Relaxed structures: Fm-3m PbS(110) on F-43m InAs(110)

1 cell of PbS(110) on 1 of InAs(110), with [1-10] along [1-10]; the film is strained by +2.4% and +2.4% in the plane and −2.0% along its normal. The learned potential PET-MAD placed the film on the substrate, for up to three pairs of terminations. DFT then relaxed up to 6 Å on each side of the interface, with the rest of the substrate held and the rest of the film rigid, and the same atoms of each slab alone.

The interface (11 As, 11 In, 11 Pb and 11 S atoms), relaxed in r2SCAN+rVV10:
44
Lattice="4.3047 0 0 0 6.0877 0 0 0 57.6" pbc="T T F"
As 2.158 1.722 6.544
In 0.003 0.433 7.276
In 2.162 3.034 8.855
As 0.009 4.554 8.978
In 0.003 0.021 11.13
As 2.156 1.553 11.071
In 2.152 3.044 13.247
As 0 4.566 13.247
In 0 0 15.4
As 2.152 1.522 15.4
In 2.152 3.044 17.552
As 0 4.566 17.552
In 0 0 19.704
As 2.152 1.522 19.704
In 2.152 3.044 21.857
As 0 4.566 21.857
In 4.301 0.01 23.994
As 2.149 1.526 24.011
As 4.299 4.531 26.121
In 2.146 3.011 26.19
In 4.295 0.088 28.137
As 2.143 1.649 28.413
Pb 4.289 2.511 30.619
S 4.291 5.274 30.552
Pb 2.138 5.514 32.523
S 2.14 2.388 32.586
S 4.291 5.35 34.641
Pb 4.289 2.489 34.669
S 2.139 2.414 36.709
Pb 2.139 5.458 36.709
Pb 4.292 2.414 38.768
S 4.292 5.458 38.768
S 2.139 2.414 40.828
Pb 2.139 5.458 40.828
Pb 4.292 2.414 42.887
S 4.292 5.458 42.887
S 2.139 2.414 44.947
Pb 2.139 5.458 44.947
Pb 4.289 2.555 46.937
S 4.292 5.282 46.909
Pb 2.134 5.549 49.208
S 2.141 2.522 49.27
S 4.29 5.386 51.004
Pb 4.294 2.74 51.069

The strained slab of Fm-3m PbS(110) alone (11 Pb and 11 S atoms), relaxed in r2SCAN+rVV10:
22
Lattice="4.3047 0 0 0 6.0877 0 0 0 33.6" pbc="T T F"
Pb 4.29 2.075 6.572
S 4.289 5.527 6.628
S 2.138 2.306 8.367
Pb 2.137 5.329 8.43
Pb 4.289 2.277 10.685
S 4.29 5.651 10.705
S 2.138 2.418 12.683
Pb 2.138 5.462 12.683
Pb 4.29 2.418 14.742
S 4.29 5.462 14.742
S 2.138 2.418 16.802
Pb 2.138 5.462 16.802
Pb 4.29 2.418 18.861
S 4.29 5.462 18.861
S 2.138 2.418 20.92
Pb 2.138 5.462 20.92
Pb 4.287 2.56 22.911
S 4.29 5.287 22.882
S 2.14 2.527 25.243
Pb 2.132 5.554 25.182
Pb 4.292 2.744 27.043
S 4.288 5.391 26.977
